Relaxed structures: P-3m1 TiTe2(0001) on Im-3m Na(111)

7 cells of TiTe2(0001) on 3 of Na(111), with [5-4-10] along [1-21]; the film is strained by +2.4% and +2.4% in the plane and −2.9% along its normal. The learned potential PET-MAD placed the film on the substrate, for up to three pairs of terminations. DFT then relaxed up to 6 Å on each side of the interface, with the rest of the substrate held and the rest of the film rigid, and the same atoms of each slab alone.

The interface (30 Na, 28 Te and 14 Ti atoms), relaxed in r2SCAN+rVV10:
72
Lattice="0 10.2471 0 -8.8743 -5.1236 0 0 0 35.84" pbc="T T F"
Na -5.908 0.001 6.758
Na -8.866 5.125 6.758
Na -2.95 5.125 6.758
Na -5.917 -3.412 7.946
Na -2.959 1.712 7.946
Na -0.001 6.835 7.946
Na -2.96 -1.707 8.928
Na -5.918 3.417 8.928
Na -0.002 3.417 8.928
Na -5.919 -0.001 10.232
Na -0.003 -0.001 10.232
Na -2.961 5.123 10.232
Na -5.919 -3.417 11.481
Na -2.961 1.707 11.481
Na -0.003 6.83 11.481
Na -8.845 -2.028 12.857
Na -3.267 -1.569 12.884
Na -5.649 3.606 12.871
Na -6.436 0.357 13.987
Na -2.405 5.387 13.997
Na -0.048 9.624 13.999
Na -2.967 1.692 14.618
Na -5.925 -3.381 14.678
Na -8.838 1.764 17.027
Na -2.536 -0.543 17.149
Na -5.109 2.601 17.128
Na -1.11 3.246 17.117
Na -6.277 -1.086 17.237
Na -7.64 5.396 17.244
Na -3.707 6.135 17.24
Te -5.879 -3.353 19.34
Te -3.33 3.95 19.348
Te -8.418 -0.407 19.352
Te -4.598 0.328 19.354
Te -0.829 1.044 19.353
Te -7.157 3.22 19.356
Te -2.053 7.622 19.36
Ti -6.293 -1.147 21.042
Ti -7.577 5.435 21.045
Ti -3.763 6.151 21.044
Ti -2.502 -0.424 21.056
Ti -8.832 1.768 21.068
Ti -5.027 2.511 21.055
Ti -1.224 3.238 21.055
Te -7.98 -2.624 22.671
Te -4.185 -1.902 22.67
Te -6.711 1.032 22.68
Te -2.914 1.767 22.681
Te -5.456 4.698 22.672
Te -1.652 5.423 22.682
Te -0.379 9.088 22.68
Te -5.873 -3.366 25.944
Te -8.409 -0.438 25.944
Te -4.606 0.294 25.944
Te -0.802 1.026 25.944
Te -7.141 3.221 25.944
Te -3.338 3.953 25.944
Te -2.07 7.613 25.944
Ti -6.282 -1.175 27.605
Ti -2.478 -0.443 27.605
Ti -8.817 1.753 27.605
Ti -5.014 2.485 27.605
Ti -1.21 3.217 27.605
Ti -7.549 5.413 27.605
Ti -3.746 6.145 27.605
Te -7.982 -2.637 29.271
Te -4.179 -1.905 29.271
Te -6.715 1.023 29.271
Te -2.911 1.755 29.271
Te -5.447 4.683 29.271
Te -1.643 5.414 29.271
Te -0.376 9.074 29.271

The strained slab of P-3m1 TiTe2(0001) alone (28 Te and 14 Ti atoms), relaxed in r2SCAN+rVV10:
42
Lattice="0 10.2471 0 -8.8743 -5.1236 0 0 0 23.04" pbc="T T F"
Te -5.877 -3.363 6.543
Te -8.412 -0.435 6.543
Te -4.609 0.297 6.543
Te -0.806 1.029 6.543
Te -7.145 3.225 6.544
Te -3.342 3.957 6.544
Te -2.074 7.617 6.543
Ti -6.295 -1.169 8.212
Ti -2.492 -0.438 8.212
Ti -8.831 1.758 8.212
Ti -5.027 2.49 8.212
Ti -1.224 3.222 8.212
Ti -7.563 5.418 8.212
Ti -3.759 6.15 8.212
Te -7.982 -2.634 9.862
Te -4.179 -1.902 9.863
Te -6.715 1.025 9.862
Te -2.911 1.757 9.862
Te -5.447 4.685 9.862
Te -1.644 5.417 9.862
Te -0.376 9.077 9.862
Te -5.873 -3.356 13.04
Te -8.409 -0.428 13.04
Te -4.605 0.304 13.04
Te -0.802 1.036 13.04
Te -7.141 3.232 13.04
Te -3.337 3.963 13.04
Te -2.07 7.623 13.04
Ti -6.281 -1.165 14.701
Ti -2.478 -0.433 14.701
Ti -8.817 1.763 14.701
Ti -5.013 2.495 14.701
Ti -1.21 3.227 14.701
Ti -7.549 5.423 14.701
Ti -3.746 6.155 14.701
Te -7.982 -2.627 16.367
Te -4.179 -1.895 16.367
Te -6.714 1.033 16.367
Te -2.911 1.765 16.367
Te -5.446 4.693 16.367
Te -1.643 5.425 16.367
Te -0.375 9.084 16.367
